Relaxed structures: Immm V3B4(110) on Fm-3m Al(110)

2 cells of V3B4(110) on 5 of Al(110), with [1-11] along [1-11]; the film is strained by +2.1% and −1.6% in the plane and +0.1% along its normal. The learned potential PET-MAD placed the film on the substrate, for up to three pairs of terminations. DFT then relaxed up to 6 Å on each side of the interface, with the rest of the substrate held and the rest of the film rigid, and the same atoms of each slab alone.

The interface (45 Al, 40 B and 30 V atoms), relaxed in r2SCAN+rVV10:
115
Lattice="-5.6254 3.9777 0 -2.8127 -7.9555 0 0 0 35.84" pbc="T T F"
Al -5.626 -3.977 6.732
Al -2.813 -3.977 6.732
Al -5.626 0.001 6.732
Al -2.813 0.001 6.732
Al 0 0.001 6.732
Al -4.22 -5.968 8.051
Al -7.033 -1.99 8.051
Al -4.22 -1.99 8.051
Al -1.407 -1.99 8.051
Al -4.22 1.988 8.051
Al -5.624 -3.979 9.524
Al -2.812 -3.979 9.524
Al -5.624 -0.001 9.524
Al -2.812 -0.001 9.524
Al -5.624 3.976 9.524
Al -4.218 -5.968 10.894
Al -7.031 -1.991 10.894
Al -4.218 -1.991 10.894
Al -1.405 -1.991 10.894
Al -4.218 1.987 10.894
Al -5.625 -3.978 12.334
Al -2.813 -3.978 12.334
Al -5.625 0 12.334
Al -2.813 0 12.334
Al 0 0 12.334
Al -4.218 -5.992 13.709
Al -4.213 -1.964 13.73
Al -7.033 -1.985 13.789
Al -1.412 -1.944 13.783
Al -4.205 1.963 13.798
Al -2.803 -3.997 15.186
Al -5.603 -3.875 15.194
Al -5.645 0.03 15.186
Al -5.597 3.924 15.215
Al -2.823 0.05 15.324
Al -4.069 -5.94 16.429
Al -4.291 -1.957 16.532
Al -1.592 -2.152 16.673
Al -3.902 2.33 16.82
Al -2.054 -4.635 17.807
Al -6.405 -3.072 17.81
Al -5.177 0.357 17.808
Al -0.481 -0.154 17.861
Al -3.135 -1.096 18.844
Al -4.634 -5.09 18.867
V -1.125 -2.67 19.769
V -4.439 2.828 19.774
V -2.482 -6.635 19.874
B -2.5 -4.407 19.887
B -5.875 -3.326 19.881
V -5.883 -1.158 19.864
B -1.046 -0.428 19.898
B -4.501 0.641 19.858
B -3.71 -5.138 20.906
B -5.373 -4.617 20.899
B -2.296 -1.159 20.89
B -3.965 -0.641 20.89
V -2.435 1.086 20.941
V -3.839 -2.885 20.955
V -1.803 -4.624 21.948
B -1.743 -2.429 21.941
V -0.397 -0.654 21.944
V -5.154 0.877 21.943
B -3.809 2.654 21.939
B -3.155 -6.403 21.968
V -6.561 -3.109 21.96
B -5.208 -1.319 21.96
V -4.527 -4.843 23.018
B -2.993 -3.112 23.006
B -4.652 -2.592 23.008
V -3.12 -0.864 23.011
B -1.59 0.86 23.006
B -3.248 1.386 23
V -2.504 -6.58 24.074
B -2.442 -4.38 24.07
B -5.892 -3.276 24.068
V -1.096 -2.601 24.067
V -5.832 -1.079 24.077
B -1.036 -0.404 24.069
B -4.488 0.702 24.062
V -4.425 2.898 24.074
B -3.684 -5.064 25.122
B -5.339 -4.544 25.12
V -3.809 -2.817 25.113
B -2.277 -1.086 25.122
B -3.933 -0.566 25.12
V -2.403 1.161 25.113
B -3.129 -6.323 26.189
B -6.577 -5.221 26.179
V -1.771 -4.548 26.195
V -6.528 -3.025 26.199
B -1.723 -2.345 26.189
B -5.171 -1.243 26.179
V -0.364 -0.571 26.195
V -5.122 0.953 26.199
V -4.495 -4.75 27.184
B -2.958 -3.045 27.232
B -4.63 -2.512 27.231
V -3.088 -0.773 27.184
B -1.551 0.933 27.232
B -3.224 1.465 27.231
V -2.478 -6.451 28.255
V -1.072 -2.474 28.255
V -5.766 -0.957 28.254
V -4.36 3.02 28.254
B -2.381 -4.274 28.444
B -5.873 -3.143 28.43
B -0.974 -0.296 28.444
B -4.466 0.835 28.43
V -3.758 -2.671 29.177
V -2.352 1.307 29.177
B -3.699 -4.982 29.309
B -5.274 -4.468 29.313
B -2.293 -1.004 29.309
B -3.868 -0.49 29.313

The strained slab of Immm V3B4(110) alone (40 B and 30 V atoms), relaxed in r2SCAN+rVV10:
70
Lattice="-5.6254 3.9777 0 -2.8127 -7.9555 0 0 0 23.04" pbc="T T F"
B -2.39 -4.423 6.789
B -6.006 -3.296 6.776
B -0.983 -0.445 6.789
B -4.6 0.681 6.776
V -2.493 -6.667 6.856
V -1.087 -2.689 6.856
V -5.922 -1.16 6.87
V -4.516 2.817 6.87
B -5.366 -4.621 7.648
B -3.96 -0.643 7.648
B -3.72 -5.121 7.663
B -2.314 -1.143 7.663
V -3.83 -2.883 7.847
V -2.424 1.095 7.847
B -3.173 -6.357 8.88
B -6.576 -5.273 8.88
V -1.791 -4.608 8.906
V -6.563 -3.084 8.908
B -1.767 -2.38 8.88
B -5.17 -1.295 8.88
V -0.384 -0.631 8.906
V -5.157 0.894 8.908
V -4.53 -4.824 9.922
B -2.994 -3.092 9.925
B -4.646 -2.574 9.925
V -3.123 -0.846 9.922
B -1.587 0.886 9.925
B -3.24 1.403 9.925
V -2.495 -6.553 11.006
B -2.438 -4.35 11.006
B -5.886 -3.244 11.003
V -1.089 -2.575 11.006
V -5.833 -1.051 11.008
B -1.031 -0.372 11.006
B -4.479 0.733 11.003
V -4.427 2.927 11.008
B -5.335 -4.515 12.049
V -3.805 -2.787 12.042
B -3.928 -0.537 12.049
V -2.398 1.191 12.042
B -3.679 -5.034 12.051
B -2.273 -1.056 12.051
B -3.125 -6.293 13.117
B -6.573 -5.191 13.108
V -1.766 -4.519 13.123
V -6.524 -2.995 13.128
B -1.718 -2.315 13.117
B -5.166 -1.214 13.108
V -0.36 -0.541 13.123
V -5.118 0.982 13.128
V -4.49 -4.721 14.113
V -3.084 -0.743 14.113
B -2.953 -3.015 14.161
B -4.626 -2.483 14.159
B -1.547 0.963 14.161
B -3.22 1.495 14.159
V -2.474 -6.422 15.184
V -1.068 -2.444 15.184
V -5.762 -0.928 15.183
V -4.355 3.05 15.183
B -2.376 -4.244 15.373
B -5.868 -3.113 15.358
B -0.97 -0.266 15.373
B -4.462 0.864 15.358
V -3.754 -2.641 16.106
V -2.347 1.337 16.106
B -3.695 -4.952 16.238
B -5.27 -4.438 16.241
B -2.289 -0.974 16.238
B -3.863 -0.461 16.241

The interface (45 Al, 40 B and 30 V atoms), relaxed in r2SCAN+rVV10:
115
Lattice="-5.6254 3.9777 0 -2.8127 -7.9555 0 0 0 35.84" pbc="T T F"
Al -5.626 -3.977 6.815
Al -2.813 -3.977 6.815
Al -5.626 0.001 6.815
Al -2.813 0.001 6.815
Al 0 0.001 6.815
Al -4.22 -5.968 8.134
Al -7.033 -1.99 8.134
Al -4.22 -1.99 8.134
Al -1.407 -1.99 8.134
Al -4.22 1.988 8.134
Al -5.624 -3.979 9.607
Al -2.812 -3.979 9.607
Al -5.624 -0.001 9.607
Al -2.812 -0.001 9.607
Al -5.624 3.976 9.607
Al -4.218 -5.968 10.977
Al -7.031 -1.991 10.977
Al -4.218 -1.991 10.977
Al -1.405 -1.991 10.977
Al -4.218 1.987 10.977
Al -5.625 -3.978 12.417
Al -2.813 -3.978 12.417
Al -5.625 0 12.417
Al -2.813 0 12.417
Al 0 0 12.417
Al -4.213 -5.959 13.828
Al -4.213 -2.003 13.765
Al -1.434 -1.947 13.85
Al -4.216 1.991 13.827
Al -7.035 -2.025 13.893
Al -5.617 0.048 15.125
Al -2.748 -3.975 15.306
Al -5.632 3.918 15.309
Al -5.697 -4.07 15.353
Al -2.834 0.045 15.366
Al -4.41 -2.078 16.416
Al -4.003 -5.967 16.547
Al -1.571 -1.935 16.809
Al -4.399 1.987 16.823
Al -7.107 -2.978 17.576
Al -6.048 -0.237 17.631
Al -2.943 -3.937 18.53
Al -1.429 0.151 18.566
Al -5.364 -5.294 18.654
Al -3.769 -1.279 18.722
B -5.042 0.279 19.63
B -6.648 0.808 19.632
B -6.433 -3.666 19.662
B -8.042 -3.167 19.651
V -5.094 2.521 19.69
V -6.547 -1.468 19.782
V -3.109 0.767 20.647
V -3.622 -5.656 20.72
B -5.878 -4.968 20.708
B -2.265 -3.878 20.684
V -4.514 -3.209 20.675
V -2.189 -1.686 20.718
B -4.482 -0.997 20.722
B -0.85 0.099 20.686
V -5.816 0.545 21.747
V -7.226 -3.431 21.753
B -5.689 -1.696 21.787
B -7.352 -1.163 21.777
B -4.284 2.278 21.753
B -5.933 2.808 21.754
B -2.969 -5.832 22.812
V -5.199 -5.162 22.807
V -2.896 -3.633 22.821
B -5.125 -2.967 22.812
B -1.554 -1.856 22.809
V -3.787 -1.182 22.813
V -1.487 0.34 22.818
B -3.721 1.011 22.8
B -6.377 -3.646 23.873
B -8.032 -3.125 23.873
V -6.502 -1.397 23.878
B -4.969 0.333 23.87
B -6.622 0.854 23.874
V -5.094 2.579 23.872
V -3.597 -5.591 24.925
B -5.827 -4.913 24.929
B -2.242 -3.814 24.922
V -4.47 -3.132 24.923
V -2.191 -1.614 24.925
B -4.421 -0.936 24.929
B -0.836 0.163 24.922
V -3.064 0.845 24.923
V -7.185 -3.344 25.989
B -5.659 -1.609 25.992
B -7.31 -1.093 25.991
V -5.778 0.634 25.989
B -4.252 2.369 25.992
B -5.904 2.885 25.991
B -2.908 -5.781 27.037
V -5.146 -5.077 27.015
V -2.888 -3.558 27.014
B -5.136 -2.883 27.042
B -1.501 -1.803 27.037
V -3.739 -1.099 27.015
V -1.482 0.419 27.014
B -3.73 1.095 27.042
V -6.46 -1.287 28.049
V -5.054 2.691 28.049
B -7.99 -3.036 28.233
B -6.583 0.942 28.233
B -6.347 -3.54 28.255
B -4.94 0.438 28.255
V -3.59 -5.466 29.048
V -4.384 -3.029 29.043
V -2.183 -1.488 29.048
V -2.978 0.949 29.043
B -5.716 -4.86 29.135
B -2.267 -3.73 29.125
B -4.31 -0.882 29.135
B -0.861 0.247 29.125

The strained slab of Immm V3B4(110) alone (40 B and 30 V atoms), relaxed in r2SCAN+rVV10:
70
Lattice="-5.6254 3.9777 0 -2.8127 -7.9555 0 0 0 23.04" pbc="T T F"
B -6.452 -3.707 6.772
B -8.029 -3.194 6.774
B -5.046 0.271 6.772
B -6.622 0.784 6.774
V -6.551 -1.512 6.926
V -5.145 2.466 6.926
B -5.838 -5.037 7.621
B -2.33 -3.897 7.604
B -4.432 -1.059 7.62
B -0.924 0.081 7.604
V -3.614 -5.69 7.845
V -4.549 -3.228 7.841
V -2.208 -1.712 7.845
V -3.143 0.75 7.841
V -7.229 -3.43 8.909
B -5.69 -1.689 8.863
B -7.366 -1.154 8.858
V -5.823 0.548 8.909
B -4.284 2.288 8.863
B -5.959 2.824 8.858
B -2.963 -5.835 9.922
V -5.213 -5.159 9.903
V -2.913 -3.638 9.907
B -5.157 -2.96 9.925
B -1.557 -1.857 9.922
V -3.807 -1.181 9.903
V -1.507 0.34 9.907
B -3.751 1.018 9.925
B -6.39 -3.642 10.99
B -8.044 -3.121 10.989
V -6.52 -1.401 10.978
B -4.983 0.335 10.99
B -6.638 0.857 10.989
V -5.114 2.577 10.978
V -3.61 -5.587 12.032
B -5.84 -4.909 12.036
B -2.255 -3.81 12.028
V -4.483 -3.128 12.03
V -2.204 -1.609 12.032
B -4.434 -0.931 12.036
B -0.849 0.168 12.028
V -3.077 0.85 12.03
V -7.198 -3.339 13.095
B -5.672 -1.605 13.098
B -7.323 -1.089 13.097
V -5.792 0.638 13.095
B -4.266 2.373 13.098
B -5.917 2.889 13.097
B -2.921 -5.776 14.143
V -5.159 -5.073 14.121
V -2.902 -3.554 14.12
B -5.149 -2.878 14.148
B -1.515 -1.799 14.143
V -3.753 -1.095 14.121
V -1.495 0.424 14.12
B -3.743 1.1 14.148
V -6.473 -1.282 15.155
V -5.067 2.696 15.155
B -8.003 -3.032 15.339
B -6.597 0.946 15.339
B -6.36 -3.535 15.361
B -4.954 0.442 15.361
V -4.398 -3.025 16.149
V -2.991 0.953 16.149
V -3.603 -5.461 16.154
B -5.729 -4.856 16.241
B -2.28 -3.726 16.231
V -2.197 -1.484 16.154
B -4.323 -0.878 16.241
B -0.874 0.252 16.231
